Relaxed structures: I41/amd WB(001) on Fm-3m Au(100)

8 cells of WB(001) on 9 of Au(100), with [110] along [011]; the film is strained by −1.3% and −1.3% in the plane and +1.2% along its normal. The learned potential PET-MAD placed the film on the substrate, for up to three pairs of terminations. DFT then relaxed up to 6 Å on each side of the interface, with the rest of the substrate held and the rest of the film rigid, and the same atoms of each slab alone.

The interface (54 Au, 48 B and 48 W atoms), relaxed in r2SCAN+rVV10:
150
Lattice="8.722 0 0 0 8.722 0 0 0 38.4" pbc="T T F"
Au 1.456 1.448 7.349
Au 4.364 1.448 7.349
Au 7.271 1.448 7.349
Au 1.456 4.355 7.349
Au 4.364 4.355 7.349
Au 7.271 4.355 7.349
Au 1.456 7.262 7.349
Au 4.364 7.262 7.349
Au 7.271 7.262 7.349
Au 0.001 2.9 9.386
Au 2.908 2.9 9.386
Au 5.816 2.9 9.386
Au 0.001 5.807 9.386
Au 2.908 5.807 9.386
Au 5.816 5.807 9.386
Au 0.001 8.715 9.386
Au 2.908 8.715 9.386
Au 5.816 8.715 9.386
Au 1.46 1.457 11.454
Au 4.368 1.457 11.454
Au 7.275 1.457 11.454
Au 1.46 4.364 11.454
Au 4.368 4.364 11.454
Au 7.275 4.364 11.454
Au 1.46 7.271 11.454
Au 4.368 7.271 11.454
Au 7.275 7.271 11.454
Au 0.007 2.911 13.482
Au 2.919 2.91 13.511
Au 5.818 2.91 13.511
Au 0.008 5.822 13.511
Au 2.922 5.823 13.495
Au 5.818 5.823 13.496
Au 0.008 8.721 13.511
Au 2.921 8.719 13.495
Au 5.818 8.718 13.495
Au 4.37 1.388 15.537
Au 1.456 4.359 15.549
Au 4.371 4.425 15.537
Au 1.53 7.269 15.537
Au 7.214 7.269 15.537
Au 1.461 1.455 15.552
Au 7.28 1.461 15.55
Au 7.277 4.361 15.557
Au 4.372 7.267 15.7
Au 2.952 2.91 17.527
Au 5.776 2.898 17.535
Au 0.02 5.86 17.534
Au 0.007 8.683 17.529
Au 0.006 2.909 17.64
Au 2.889 0.029 17.715
Au 5.873 0.039 17.718
Au 2.878 5.767 17.717
Au 5.861 5.779 17.716
B 4.38 2.9 19.543
B 0.02 7.261 19.543
B 2.191 0.729 19.68
B 6.572 0.73 19.697
B 2.19 5.07 19.697
B 6.571 5.071 19.679
B 0.021 2.9 19.78
B 4.381 7.261 19.821
W 0.023 0.72 20.197
W 4.38 0.705 20.157
W 2.2 2.897 20.197
W 6.563 2.903 20.196
W 0.017 5.079 20.196
W 4.381 5.095 20.157
W 2.215 7.262 20.157
W 6.546 7.261 20.157
W 2.207 0.713 22.002
W 6.559 0.717 22.018
W 0.02 2.9 22.05
W 4.381 2.9 21.966
W 2.203 5.083 22.018
W 6.555 5.087 22.002
W 0.02 7.261 21.966
W 4.381 7.261 22.075
B 0.022 0.719 22.71
B 4.381 0.722 22.708
B 2.201 2.897 22.71
B 6.561 2.902 22.71
B 0.018 5.081 22.71
B 4.381 5.077 22.708
B 2.198 7.261 22.708
B 6.564 7.261 22.708
B 3.294 1.81 23.737
B 5.468 3.99 23.737
B 7.652 6.173 23.737
B 1.11 8.348 23.737
B 7.65 1.808 23.763
B 1.112 3.991 23.763
B 3.285 6.164 23.775
B 5.477 8.357 23.775
W 1.112 1.808 24.472
W 5.471 1.814 24.463
W 3.292 3.986 24.463
W 7.65 3.992 24.472
W 1.106 6.171 24.463
W 5.474 6.167 24.474
W 3.288 8.354 24.474
W 7.656 8.35 24.463
W 3.291 1.809 26.261
W 7.652 1.809 26.261
W 1.11 3.99 26.261
W 5.471 3.99 26.261
W 3.291 6.17 26.261
W 7.652 6.17 26.261
W 1.11 8.351 26.261
W 5.471 8.351 26.261
B 1.11 1.81 26.971
B 5.471 1.81 26.971
B 3.291 3.99 26.971
B 7.652 3.99 26.971
B 1.11 6.171 26.971
B 5.471 6.171 26.971
B 3.291 8.352 26.971
B 7.652 8.352 26.971
B 0.019 0.719 28.054
B 4.38 0.719 28.054
B 2.2 2.9 28.054
B 6.561 2.9 28.054
B 0.019 5.08 28.054
B 4.38 5.08 28.054
B 2.2 7.261 28.054
B 6.561 7.261 28.054
W 2.201 0.718 28.702
W 6.562 0.718 28.702
W 0.021 2.899 28.702
W 4.381 2.899 28.702
W 2.201 5.079 28.702
W 6.562 5.079 28.702
W 0.021 7.26 28.702
W 4.381 7.26 28.702
W 0.021 0.721 30.54
W 4.382 0.721 30.54
W 2.201 2.901 30.54
W 6.562 2.901 30.54
W 0.021 5.082 30.54
W 4.382 5.082 30.54
W 2.201 7.263 30.54
W 6.562 7.263 30.54
B 2.2 0.72 31.032
B 6.561 0.72 31.032
B 0.02 2.901 31.032
B 4.381 2.901 31.032
B 2.2 5.082 31.032
B 6.561 5.082 31.032
B 0.02 7.262 31.032
B 4.381 7.262 31.032

The strained slab of I41/amd WB(001) alone (48 B and 48 W atoms), relaxed in r2SCAN+rVV10:
96
Lattice="8.722 0 0 0 8.722 0 0 0 25.6" pbc="T T F"
B 2.202 0.717 7.138
B 6.563 0.717 7.138
B 0.021 2.898 7.138
B 4.382 2.898 7.138
B 2.202 5.078 7.138
B 6.563 5.078 7.138
B 0.021 7.259 7.138
B 4.382 7.259 7.138
W 0.021 0.717 7.61
W 4.382 0.717 7.61
W 2.202 2.898 7.61
W 6.563 2.898 7.61
W 0.021 5.078 7.61
W 4.382 5.078 7.61
W 2.202 7.259 7.61
W 6.563 7.259 7.61
W 2.202 0.717 9.441
W 6.563 0.717 9.441
W 0.021 2.898 9.441
W 4.382 2.898 9.441
W 2.202 5.078 9.441
W 6.563 5.078 9.441
W 0.021 7.259 9.441
W 4.382 7.259 9.441
B 0.021 0.717 10.136
B 4.382 0.717 10.136
B 2.202 2.898 10.136
B 6.563 2.898 10.136
B 0.021 5.078 10.136
B 4.382 5.078 10.136
B 2.202 7.259 10.136
B 6.563 7.259 10.136
B 3.292 1.808 11.186
B 7.653 1.808 11.186
B 1.111 3.988 11.186
B 5.473 3.988 11.186
B 3.292 6.168 11.186
B 7.653 6.169 11.186
B 1.111 8.349 11.186
B 5.473 8.349 11.186
W 1.112 1.808 11.894
W 5.473 1.808 11.894
W 3.292 3.988 11.894
W 7.653 3.988 11.894
W 1.112 6.169 11.894
W 5.473 6.169 11.894
W 3.292 8.349 11.894
W 7.653 8.349 11.894
W 3.292 1.807 13.693
W 7.653 1.807 13.693
W 1.111 3.988 13.693
W 5.473 3.988 13.693
W 3.292 6.168 13.693
W 7.653 6.168 13.693
W 1.111 8.349 13.693
W 5.473 8.349 13.693
B 1.112 1.808 14.403
B 5.473 1.808 14.403
B 3.292 3.989 14.403
B 7.653 3.989 14.403
B 1.112 6.169 14.403
B 5.473 6.169 14.403
B 3.292 8.35 14.403
B 7.653 8.35 14.403
B 0.021 0.718 15.486
B 4.382 0.718 15.486
B 2.201 2.898 15.486
B 6.562 2.898 15.486
B 0.021 5.079 15.486
B 4.382 5.079 15.486
B 2.201 7.259 15.486
B 6.562 7.259 15.486
W 2.202 0.717 16.134
W 6.564 0.717 16.134
W 0.022 2.897 16.134
W 4.383 2.897 16.134
W 2.202 5.077 16.134
W 6.564 5.077 16.134
W 0.022 7.258 16.134
W 4.383 7.258 16.134
W 0.022 0.719 17.972
W 4.383 0.719 17.972
W 2.203 2.9 17.972
W 6.564 2.9 17.972
W 0.022 5.08 17.972
W 4.383 5.08 17.972
W 2.203 7.261 17.972
W 6.564 7.261 17.972
B 2.202 0.719 18.464
B 6.563 0.719 18.464
B 0.021 2.899 18.464
B 4.382 2.899 18.464
B 2.202 5.08 18.464
B 6.563 5.08 18.464
B 0.021 7.26 18.464
B 4.382 7.26 18.464
